Relaxed structures: Fd-3m Fe3O4(111) on P42/mnm TaO2(100)

1 cell of Fe3O4(111) on 2 of TaO2(100), with [1-10] along [001]; the film is strained by −3.0% and −3.1% in the plane and +3.4% along its normal. The learned potential PET-MAD placed the film on the substrate, for up to three pairs of terminations. DFT then relaxed up to 6 Å on each side of the interface, with the rest of the substrate held and the rest of the film rigid, and the same atoms of each slab alone.

The interface (18 Fe, 44 O and 10 Ta atoms), relaxed in r2SCAN+rVV10:
72
Lattice="-5.7068 0 0 -2.8534 -4.948 0 0 0 40.32" pbc="T T F"
O -7.13 -4.563 6.703
O -4.277 -4.563 6.703
Ta -5.702 -0.053 7.939
Ta -2.848 -0.053 7.939
O -4.277 -1.332 8.632
O -1.424 -1.332 8.632
O -5.711 -3.665 9.29
O -2.858 -3.665 9.29
Ta -7.134 -2.494 10.316
Ta -4.281 -2.494 10.316
O -5.711 -1.332 11.285
O -2.858 -1.332 11.285
O -7.136 -3.845 11.736
O -4.283 -3.845 11.736
Ta -2.853 0 12.782
Ta 0 0 12.782
O -4.27 -1.163 13.747
O -1.44 -1.163 13.746
O -2.856 -3.566 14.245
O -5.709 -3.597 14.302
Ta -7.124 -2.461 15.258
Ta -4.293 -2.461 15.258
O -5.709 -1.407 16.114
O -2.855 -1.317 16.079
O -7.237 -3.79 16.796
O -4.181 -3.789 16.798
Ta -5.709 -4.788 17.555
Ta -2.854 -4.746 18.327
O -4.254 -1.091 18.286
O -1.456 -1.089 18.287
Fe -2.855 -2.054 19.367
Fe -5.711 -3.561 19.966
O -2.854 -4.896 20.244
O -7.16 -2.589 20.635
O -4.261 -2.59 20.634
O -2.856 -0.279 20.641
Fe -4.386 -0.936 21.744
Fe -1.326 -0.934 21.745
Fe -2.859 -3.471 21.799
O -2.859 -1.808 22.948
O -7.194 -4.331 23.014
O -4.23 -4.331 23.017
O -5.712 -1.735 23.041
Fe -5.712 -3.463 23.711
Fe -5.712 -0.155 24.284
Fe -2.859 -1.806 24.789
O -2.859 -3.52 25.535
O -4.34 -0.953 25.535
O -1.378 -0.953 25.535
O -5.712 -3.458 25.582
Fe -7.139 -4.282 26.755
Fe -4.286 -4.282 26.755
Fe -5.712 -1.809 26.755
O -5.712 -0.159 27.927
O -7.085 -2.664 27.974
O -4.34 -2.664 27.974
O -2.859 -0.097 27.974
Fe -2.859 -1.809 28.619
Fe -5.712 -3.458 29.24
Fe -5.712 -0.159 29.862
O -7.085 -4.251 30.507
O -4.34 -4.251 30.507
O -5.712 -1.871 30.507
O -2.859 -1.809 30.553
Fe -7.139 -2.633 31.726
Fe -4.286 -2.633 31.726
Fe -2.859 -0.159 31.726
O -5.712 -3.458 32.898
O -2.859 -3.396 32.945
O -4.232 -1.015 32.945
O -1.486 -1.015 32.945
Fe -5.712 -0.159 33.59

The strained slab of Fd-3m Fe3O4(111) alone (18 Fe and 24 O atoms), relaxed in r2SCAN+rVV10:
42
Lattice="-5.7068 0 0 -2.8534 -4.948 0 0 0 28" pbc="T T F"
Fe -2.866 -2.125 7.028
Fe -5.714 -3.776 7.548
O -7.204 -2.899 8.044
O -2.853 -0.557 8.043
O -4.223 -2.907 8.055
O -5.701 -0.47 8.294
Fe -2.86 -3.801 9.324
Fe -1.406 -1.283 9.343
Fe -4.312 -1.284 9.351
O -2.862 -2.127 10.472
O -7.193 -4.62 10.573
O -4.231 -4.631 10.577
O -5.72 -2.085 10.559
Fe -5.711 -3.781 11.282
Fe -5.707 -0.488 11.82
Fe -2.857 -2.136 12.362
O -5.711 -3.781 13.138
O -2.857 -3.843 13.091
O -4.338 -1.275 13.091
O -1.377 -1.275 13.091
Fe -7.138 -4.605 14.311
Fe -4.284 -4.605 14.311
Fe -5.711 -2.131 14.311
O -7.084 -2.987 15.53
O -4.338 -2.987 15.53
O -5.711 -0.482 15.483
O -2.857 -0.42 15.53
Fe -2.857 -2.131 16.175
Fe -5.711 -3.781 16.796
Fe -5.711 -0.482 17.418
O -7.084 -4.574 18.063
O -4.338 -4.574 18.063
O -5.711 -2.194 18.063
O -2.857 -2.131 18.11
Fe -7.138 -2.956 19.282
Fe -4.284 -2.956 19.282
Fe -2.857 -0.482 19.282
O -5.711 -3.781 20.454
O -2.857 -3.718 20.501
O -4.23 -1.338 20.501
O -1.485 -1.338 20.501
Fe -5.711 -0.482 21.146

The interface (18 Fe, 44 O and 10 Ta atoms), relaxed in r2SCAN+rVV10:
72
Lattice="-5.7068 0 0 -2.8534 -4.948 0 0 0 40.96" pbc="T T F"
O -7.13 -4.563 6.608
O -4.277 -4.563 6.608
Ta -5.702 -0.053 7.844
Ta -2.848 -0.053 7.844
O -4.277 -1.332 8.537
O -1.424 -1.332 8.537
O -5.711 -3.665 9.194
O -2.858 -3.665 9.194
Ta -7.134 -2.494 10.22
Ta -4.281 -2.494 10.22
O -5.711 -1.332 11.19
O -2.858 -1.332 11.19
O -7.136 -3.845 11.641
O -4.283 -3.845 11.641
Ta -2.853 0 12.686
Ta 0 0 12.686
O -4.302 -1.14 13.6
O -1.407 -1.139 13.601
O -5.713 -3.6 13.998
O -2.857 -3.583 14.165
Ta -6.978 -2.445 15.195
Ta -4.44 -2.446 15.194
O -2.856 -1.141 15.798
O -5.709 -1.184 16.158
O -7.313 -3.53 16.908
O -4.105 -3.529 16.909
Ta -5.709 -4.685 16.986
Ta -2.856 -4.657 18.093
O -4.079 -0.68 18.271
O -1.633 -0.68 18.274
O -2.854 -3.952 19.77
Fe -2.859 -1.074 19.908
O -5.71 -4.319 20.58
O -4.314 -1.831 20.707
O -1.407 -1.829 20.715
Fe -7.172 -3.554 21.564
Fe -4.249 -3.558 21.57
Fe -5.71 -1.135 21.756
O -2.868 -2.808 22.904
O -5.723 -2.745 22.89
O -4.358 -0.174 22.922
O -1.365 -0.171 22.928
Fe -2.862 -1.067 23.578
Fe -2.864 -4.338 24.161
Fe -5.718 -2.717 24.724
O -7.198 -3.569 25.43
O -4.237 -3.569 25.43
O -5.718 -1.002 25.43
O -2.864 -1.064 25.477
Fe -2.864 -2.714 26.649
Fe -4.291 -0.24 26.649
Fe -1.438 -0.24 26.649
O -2.864 -4.363 27.822
O -5.718 -4.425 27.869
O -4.237 -1.858 27.869
O -1.492 -1.858 27.869
Fe -5.718 -2.714 28.514
Fe -2.864 -1.064 29.135
Fe -2.864 -4.363 29.756
O -5.718 -2.714 30.448
O -2.864 -2.651 30.401
O -4.237 -0.271 30.401
O -1.492 -0.271 30.401
Fe -5.718 -4.363 31.621
Fe -4.291 -1.889 31.621
Fe -1.438 -1.889 31.621
O -7.091 -3.507 32.84
O -4.345 -3.507 32.84
O -5.718 -1.127 32.84
O -2.864 -1.064 32.793
Fe -2.864 -4.363 33.485
Fe -5.718 -2.714 34.106

The strained slab of Fd-3m Fe3O4(111) alone (18 Fe and 24 O atoms), relaxed in r2SCAN+rVV10:
42
Lattice="-5.7068 0 0 -2.8534 -4.948 0 0 0 28" pbc="T T F"
Fe -2.863 -1.04 7.102
O -5.719 -4.282 7.622
O -4.34 -1.896 7.621
O -1.388 -1.898 7.623
O -2.86 -4.34 7.705
Fe -7.129 -3.507 8.641
Fe -4.303 -3.507 8.639
Fe -5.716 -1.057 8.638
O -5.717 -2.691 9.883
O -2.865 -2.775 9.986
O -4.361 -0.179 9.986
O -1.368 -0.178 9.988
Fe -2.864 -1.045 10.638
Fe -2.866 -4.346 11.191
Fe -5.719 -2.693 11.739
O -7.199 -3.55 12.47
O -4.238 -3.55 12.47
O -5.719 -0.982 12.47
O -2.865 -1.044 12.517
Fe -2.865 -2.694 13.689
Fe -4.292 -0.22 13.689
Fe -1.439 -0.22 13.689
O -5.719 -4.405 14.909
O -2.865 -4.343 14.862
O -4.238 -1.838 14.909
O -1.493 -1.838 14.909
Fe -5.719 -2.694 15.553
Fe -2.865 -1.044 16.175
Fe -2.865 -4.343 16.796
O -2.865 -2.632 17.441
O -4.238 -0.251 17.441
O -1.493 -0.251 17.441
O -5.719 -2.694 17.488
Fe -5.719 -4.343 18.661
Fe -4.292 -1.869 18.661
Fe -1.439 -1.869 18.661
O -2.865 -1.044 19.833
O -7.092 -3.487 19.88
O -4.346 -3.487 19.88
O -5.719 -1.107 19.88
Fe -2.865 -4.343 20.525
Fe -5.719 -2.694 21.146
